Relaxed point defects in PdS (P42/m)

Each is one defect in a periodic cell, named by the atoms that it adds and removes. Nearby atoms may have rearranged, and its site needn't be the most stable one. Unless it was free, the lattice is the bulk crystal's, which may come from another functional.

One S vacancy (Pd32S31), relaxed in r2SCAN:
63
Lattice="6.4741 6.4741 -6.6358 6.4741 -6.4741 -6.6358 -6.4741 -6.4741 -6.6358" pbc="T T T"
Pd 6.479 -6.418 -18.346
Pd 3.255 -6.466 -16.607
Pd 4.866 -3.466 -16.588
S 2.01 -7.71 -15.078
S 4.493 -5.235 -15.072
S 7.722 -4.472 -14.795
S 5.231 -2.006 -14.784
Pd 3.446 -8.16 -13.281
Pd 3.029 -4.809 -13.276
Pd 6.475 -3.232 -13.255
Pd 3.452 -1.661 -13.274
Pd 9.91 -1.675 -13.286
Pd 0.074 -9.792 -13.133
S 1.251 -4.466 -11.758
S -1.236 -1.966 -11.768
S -1.231 -8.466 -11.712
S 7.726 -4.479 -11.735
S 5.221 -1.993 -11.73
Pd 0.002 -6.46 -11.61
Pd 6.464 0.002 -11.594
S 1.968 -7.774 -11.511
S 4.475 -5.234 -11.47
S 8.463 -1.255 -11.465
S 1.98 -1.195 -11.513
S 4.462 1.279 -11.476
S 10.979 1.271 -11.515
Pd 1.648 -9.536 -9.992
Pd -3.231 -6.47 -9.956
Pd 3.222 -6.517 -9.979
Pd -1.674 -3.412 -9.954
Pd 1.671 -3 -9.973
Pd 3.186 0.055 -9.975
Pd 4.804 3.031 -9.954
Pd 4.822 -3.466 -9.931
Pd 8.135 -3.032 -9.918
S 1.972 -7.751 -8.468
S -4.472 -7.726 -8.436
S -2.027 -5.21 -8.426
S 4.463 -5.25 -8.448
S 2.015 -1.244 -8.433
S 4.476 1.241 -8.432
Pd -0.012 -6.478 -8.309
Pd 6.482 -6.462 -8.257
Pd 0.011 -0.001 -8.298
Pd 6.479 -0.023 -8.274
S 1.248 -4.477 -8.181
S -1.238 -1.99 -8.152
S 7.717 1.987 -8.161
S 5.225 4.488 -8.16
S 7.713 -4.479 -8.06
S 5.29 -2.062 -8.087
Pd 3.022 -4.804 -6.655
Pd -3.495 -4.807 -6.619
Pd 0.007 -3.241 -6.646
Pd 3.482 -1.693 -6.622
Pd 3.027 1.676 -6.633
Pd 6.479 3.25 -6.644
S 1.248 -4.483 -5.122
S -1.24 -1.999 -5.121
Pd 0.006 -0.002 -4.976
S 2.006 -1.251 -4.841
S 4.484 1.27 -4.833
Pd 1.666 -3.031 -3.324
